Relaxed structures: I41/amd HfSiO4(110) on Fm-3m CrN(100)

2 cells of HfSiO4(110) on 3 of CrN(100), with [001] along [01-1]; the film is strained by −3.3% and −3.4% in the plane and +4.1% along its normal. The learned potential PET-MAD placed the film on the substrate, for up to three pairs of terminations. DFT then relaxed up to 6 Å on each side of the interface, with the rest of the substrate held and the rest of the film rigid, and the same atoms of each slab alone.

The strained slab of I41/amd HfSiO4(110) alone (16 Hf, 64 O and 16 Si atoms), relaxed in r2SCAN+rVV10:
96
Lattice="0 5.7655 0 -8.9559 0 0 0 0 32" pbc="T T F"
O -6.607 0.153 6.584
O -5.32 2.697 6.59
O -2.129 3.036 6.584
O -0.842 5.58 6.59
Si -5.968 1.425 7.376
Si -1.49 4.308 7.376
Hf -1.49 1.425 7.652
Hf -5.968 4.308 7.652
O -6.913 2.387 8.347
O -2.435 5.27 8.347
O -5.034 0.465 8.357
O -0.555 3.348 8.357
O -0.129 1.027 9.133
O -2.857 1.823 9.128
O -4.607 3.91 9.133
O -7.335 4.706 9.128
Hf -8.208 2.867 9.95
Si -3.73 2.867 9.988
Si -8.208 5.75 9.988
Hf -3.73 5.75 9.95
O -7.356 1.026 10.851
O -4.577 1.825 10.856
O -2.878 3.909 10.851
O -0.099 4.708 10.856
O -2.337 0.389 11.495
O -0.641 2.463 11.498
O -6.815 3.271 11.495
O -5.119 5.346 11.498
Hf -5.969 1.425 12.386
Si -1.49 1.426 12.38
Si -5.968 4.309 12.38
Hf -1.491 4.308 12.386
O -0.674 0.379 13.282
O -2.311 2.472 13.278
O -5.152 3.262 13.282
O -6.789 5.355 13.278
O -4.55 1.032 13.902
O -7.391 1.821 13.898
O -0.072 3.914 13.902
O -2.914 4.704 13.898
Si -8.208 2.868 14.799
Hf -3.729 2.868 14.793
Hf -8.207 5.751 14.793
Si -3.73 5.75 14.799
O -2.892 1.028 15.687
O -0.087 1.823 15.689
O -7.37 3.91 15.687
O -4.565 4.706 15.689
O -6.803 0.382 16.316
O -5.129 2.469 16.319
O -2.325 3.265 16.316
O -0.651 5.352 16.319
Si -5.968 1.426 17.205
Hf -1.491 1.425 17.211
Hf -5.969 4.308 17.211
Si -1.49 4.309 17.205
O -5.152 0.379 18.107
O -6.789 2.472 18.103
O -0.674 3.262 18.107
O -2.311 5.355 18.103
O -0.072 1.032 18.727
O -2.914 1.821 18.723
O -4.55 3.914 18.727
O -7.391 4.704 18.723
Hf -8.207 2.868 19.618
Si -3.73 2.868 19.624
Si -8.208 5.75 19.624
Hf -3.729 5.751 19.618
O -7.36 1.02 20.509
O -4.577 1.832 20.509
O -2.882 3.902 20.509
O -0.099 4.715 20.509
O -2.338 0.382 21.151
O -0.642 2.469 21.151
O -6.816 3.264 21.151
O -5.12 5.352 21.151
Si -1.49 1.426 22.015
Si -5.968 4.309 22.015
Hf -5.968 1.425 22.061
Hf -1.49 4.308 22.061
O -0.614 0.386 22.877
O -2.366 2.465 22.875
O -5.092 3.269 22.877
O -6.844 5.348 22.875
O -4.67 0.941 23.651
O -7.267 1.911 23.652
O -0.192 3.823 23.651
O -2.789 4.794 23.652
Hf -3.729 2.867 24.348
Hf -8.207 5.75 24.348
Si -8.208 2.867 24.633
Si -3.73 5.75 24.633
O -3.107 1.262 25.432
O -8.832 1.591 25.433
O -7.585 4.144 25.432
O -4.354 4.473 25.433
